Relaxed crystal structures

BaAu4In4 (P42/nmc), relaxed in r2SCAN:
{"group": "P4_2/nmc", "origin": 2, "cell": {"a": 6.905, "c": 9.294}, "sites": [["Ba", "2a", 0.75, 0.25, 0.75], ["Au", "8g", 0.25, 0.0484, 0.5796], ["In", "8g", 0.25, 0.0111, 0.877]]}

BaLa4Au4 (Immm), relaxed in r2SCAN:
{"group": "Immm", "cell": {"a": 4.01, "b": 29.747, "c": 4.76}, "sites": [["Ba", "2a", 0, 0, 0], ["La", "4g", 0, 0.3988, 0], ["La", "4h", 0, 0.295, 0.5], ["Au", "4g", 0, 0.118, 0], ["Au", "4h", 0, 0.1863, 0.5]]}

BaY4Au4 (Immm), relaxed in r2SCAN:
{"group": "Immm", "cell": {"a": 3.808, "b": 28.435, "c": 4.635}, "sites": [["Ba", "2a", 0, 0, 0], ["Y", "4g", 0, 0.3946, 0], ["Y", "4h", 0, 0.2931, 0.5], ["Au", "4g", 0, 0.1199, 0], ["Au", "4h", 0, 0.1883, 0.5]]}

Ba3Cu4Si2 (Cmmm), relaxed in r2SCAN:
{"group": "Cmmm", "cell": {"a": 7.292, "b": 12.908, "c": 4.808}, "sites": [["Ba", "2a", 0, 0, 0], ["Ba", "4i", 0, 0.3327, 0], ["Cu", "8q", 0.1747, 0.1605, 0.5], ["Si", "4h", 0.337, 0, 0.5]]}

Ba3Cu4Si2 (P-62m), relaxed in r2SCAN:
{"group": "P-62m", "cell": {"a": 7.364, "c": 4.823}, "sites": [["Ba", "3f", 0.672, 0, 0], ["Cu", "1b", 0, 0, 0.5], ["Cu", "3g", 0.3581, 0, 0.5], ["Si", "2d", "1/3", "2/3", 0.5]]}

Ba3Ca3Au2Si (P-62m), relaxed in r2SCAN:
{"group": "P-62m", "cell": {"a": 8.38, "c": 4.955}, "sites": [["Ba", "3g", 0.5884, 0, 0.5], ["Ca", "3f", 0.2471, 0, 0], ["Au", "2c", "1/3", "2/3", 0], ["Si", "1b", 0, 0, 0.5]]}

Ba6Ca5Au4Si2 (Amm2), no spin, relaxed in r2SCAN:
{"group": "Amm2", "cell": {"a": 9.811, "b": 14.529, "c": 8.262}, "sites": [["Ba", "4c", 0.2732, 0, 0], ["Ba", "8f", 0.2614, 0.197, 0.3513], ["Ca", "2a", 0, 0, 0.3351], ["Ca", "4d", 0, 0.1243, 0.7105], ["Ca", "4e", 0.5, 0.1139, 0.6708], ["Au", "4d", 0, 0.165, 0.0842], ["Au", "4e", 0.5, 0.1824, 0.0357], ["Si", "4c", 0.2378, 0, 0.5884]]}

BaLaNd2Au3 (Cmcm), relaxed in r2SCAN:
{"group": "Cmcm", "cell": {"a": 3.996, "b": 47.532, "c": 4.689}, "sites": [["Ba", "4c", 0, 0.7868, 0.25], ["La", "4c", 0, 0.6508, 0.25], ["Nd", "4c", 0, 0.0322, 0.25], ["Nd", "4c", 0, 0.4142, 0.25], ["Au", "4c", 0, 0.8599, 0.25], ["Au", "4c", 0, 0.0977, 0.25], ["Au", "4c", 0, 0.4795, 0.25]]}

BaLa2Ac2Au4 (Immm), relaxed in r2SCAN:
{"group": "Immm", "cell": {"a": 4.105, "b": 29.953, "c": 4.818}, "sites": [["Ba", "2a", 0, 0, 0], ["Ac", "4g", 0, 0.3994, 0], ["La", "4h", 0, 0.2941, 0.5], ["Au", "4g", 0, 0.1202, 0], ["Au", "4h", 0, 0.1883, 0.5]]}

BaLaNd3Au4 (Pmmn), relaxed in r2SCAN:
{"group": "Pmmn", "origin": 2, "cell": {"a": 3.971, "b": 4.714, "c": 29.326}, "sites": [["Ba", "2a", 0.25, 0.25, 0.4406], ["La", "2a", 0.25, 0.25, 0.6602], ["Nd", "2a", 0.25, 0.25, 0.0432], ["Nd", "2b", 0.25, 0.75, 0.1475], ["Nd", "2b", 0.25, 0.75, 0.7655], ["Au", "2a", 0.25, 0.25, 0.3222], ["Au", "2a", 0.25, 0.25, 0.9375], ["Au", "2b", 0.25, 0.75, 0.8712], ["Au", "2b", 0.25, 0.75, 0.2538]]}
